Relaxed structures: Fm-3m ThN(110) on P63mc GaN(11-20)

3 cells of ThN(110) on 2 of GaN(11-20), with [001] along [0001]; the film is strained by +0.7% and +0.4% in the plane and −0.4% along its normal. The learned potential PET-MAD placed the film on the substrate, for up to three pairs of terminations. DFT then relaxed up to 6 Å on each side of the interface, with the rest of the substrate held and the rest of the film rigid, and the same atoms of each slab alone.

The interface (48 Ga, 69 N and 21 Th atoms), relaxed in r2SCAN+rVV10:
138
Lattice="5.1828 0 0 0 11.0241 0 0 0 44.8" pbc="T T F"
N 3.25 0.934 7.282
N 0.658 4.575 7.282
N 3.25 6.446 7.282
N 0.658 10.087 7.282
Ga 5.057 0.725 7.51
Ga 2.465 4.783 7.508
Ga 5.057 6.237 7.51
Ga 2.465 10.295 7.508
Ga 2.592 1.857 8.83
Ga 5.181 3.653 8.83
Ga 2.592 7.369 8.83
Ga 5.181 9.165 8.83
N 0.642 1.835 8.869
N 3.233 3.675 8.868
N 0.642 7.347 8.869
N 3.233 9.187 8.868
N 3.223 0.927 10.458
Ga 5.177 0.911 10.486
N 0.632 4.583 10.458
Ga 2.586 4.6 10.486
N 3.223 6.439 10.458
Ga 5.177 6.424 10.486
N 0.632 10.095 10.458
Ga 2.586 10.112 10.486
N 0.639 1.837 12.053
Ga 2.591 1.837 12.053
Ga 0 3.675 12.053
N 3.23 3.675 12.053
N 0.639 7.349 12.053
Ga 2.591 7.349 12.053
Ga 0 9.187 12.053
N 3.23 9.187 12.053
Ga 0 0.919 13.644
N 3.23 0.919 13.644
N 0.639 4.593 13.644
Ga 2.591 4.593 13.644
Ga 0 6.431 13.644
N 3.23 6.431 13.644
N 0.639 10.105 13.644
Ga 2.591 10.105 13.644
N 0.639 1.837 15.235
Ga 2.591 1.837 15.235
Ga 0 3.675 15.235
N 3.23 3.675 15.235
N 0.639 7.349 15.235
Ga 2.591 7.349 15.235
Ga 0 9.187 15.235
N 3.23 9.187 15.235
Ga 0 0.919 16.826
N 3.23 0.919 16.826
N 0.639 4.593 16.826
Ga 2.591 4.593 16.826
Ga 0 6.431 16.826
N 3.23 6.431 16.826
N 0.639 10.105 16.826
Ga 2.591 10.105 16.826
N 0.639 1.837 18.418
Ga 2.591 1.837 18.418
Ga 0 3.675 18.418
N 3.23 3.675 18.418
N 0.639 7.349 18.418
Ga 2.591 7.349 18.418
Ga 0 9.187 18.418
N 3.23 9.187 18.418
Ga 0 0.907 20.009
N 3.229 0.927 20.03
N 0.652 4.614 19.956
Ga 2.599 4.6 20.007
N 3.221 6.44 20.032
Ga 5.171 6.443 19.994
N 0.643 10.104 19.994
Ga 2.595 10.107 20.026
Ga 0.004 3.65 21.459
N 0.639 1.821 21.617
N 3.245 3.68 21.599
N 0.615 7.343 21.578
Ga 2.566 7.368 21.638
N 3.229 9.2 21.625
Ga 5.175 9.176 21.567
Ga 2.602 1.826 21.661
N 0.692 4.611 23.024
Ga 5.105 6.41 23.14
N 0.689 10.091 23.125
Ga 5.178 0.856 23.219
Ga 2.62 4.633 23.218
N 3.222 0.938 23.287
N 3.165 6.476 23.273
Ga 2.643 10.105 23.287
Ga 5.132 3.396 24.181
N 0.527 7.226 24.707
Ga 0.091 9.122 24.668
N 3.386 3.779 24.77
N 0.582 1.786 24.882
Ga 2.394 7.465 24.892
N 3.293 9.203 24.883
Ga 2.552 1.847 25.066
Th 4.515 10.982 26.745
Th 4.684 7.255 26.841
N 2.377 7.108 26.947
Th 4.373 3.57 26.969
N 1.449 3.675 27.372
N 1.521 10.962 27.419
N 4.452 9.14 28.539
N 4.469 1.766 28.642
Th 1.926 9.094 28.586
Th 1.877 1.777 28.682
N 4.48 5.449 28.657
Th 1.919 5.467 28.714
N 1.935 7.324 30.532
Th 4.52 7.294 30.526
N 1.911 10.922 30.524
Th 4.492 10.951 30.522
N 1.898 3.622 30.564
Th 4.488 3.622 30.593
Th 1.922 1.777 32.343
N 4.513 1.777 32.343
Th 1.922 5.452 32.343
N 4.513 5.452 32.343
Th 1.922 9.127 32.343
N 4.513 9.127 32.343
N 1.935 3.617 34.098
Th 4.51 3.616 34.089
N 1.935 7.291 34.098
Th 4.51 7.291 34.089
N 1.935 10.966 34.098
Th 4.51 10.965 34.089
Th 1.934 1.778 35.935
Th 1.934 5.452 35.935
Th 1.934 9.127 35.935
N 4.508 1.781 36.049
N 4.508 5.455 36.049
N 4.508 9.13 36.049
N 1.643 3.618 37.375
N 1.643 7.293 37.375
N 1.643 10.968 37.375
Th 4.624 3.618 37.648
Th 4.624 7.293 37.648
Th 4.624 10.967 37.648

The strained slab of Fm-3m ThN(110) alone (21 N and 21 Th atoms), relaxed in r2SCAN+rVV10:
42
Lattice="5.1828 0 0 0 11.0241 0 0 0 24" pbc="T T F"
Th 4.36 3.602 6.558
Th 4.361 7.277 6.558
Th 4.529 10.952 6.558
N 2.17 3.601 6.886
N 2.171 7.278 6.887
N 1.54 10.952 6.896
N 4.456 1.759 8.169
N 4.464 5.439 8.171
N 4.456 9.12 8.169
Th 1.859 1.766 8.386
Th 1.865 5.439 8.384
Th 1.859 9.113 8.386
N 1.858 3.603 10.201
Th 4.465 3.604 10.219
N 1.857 7.276 10.201
Th 4.464 7.275 10.219
N 1.839 10.951 10.203
Th 4.434 10.952 10.221
Th 1.862 1.765 12.009
N 4.453 1.765 12.009
Th 1.862 5.439 12.009
N 4.453 5.439 12.009
Th 1.862 9.114 12.009
N 4.453 9.114 12.009
N 1.874 3.604 13.764
Th 4.449 3.603 13.754
N 1.874 7.279 13.764
Th 4.449 7.278 13.754
N 1.874 10.953 13.764
Th 4.449 10.953 13.754
Th 1.874 1.765 15.601
Th 1.874 5.44 15.601
Th 1.874 9.114 15.601
N 4.448 1.768 15.714
N 4.448 5.442 15.714
N 4.448 9.117 15.714
N 1.583 3.606 17.04
N 1.583 7.28 17.04
N 1.583 10.955 17.04
Th 4.563 3.605 17.314
Th 4.563 7.28 17.314
Th 4.563 10.954 17.314
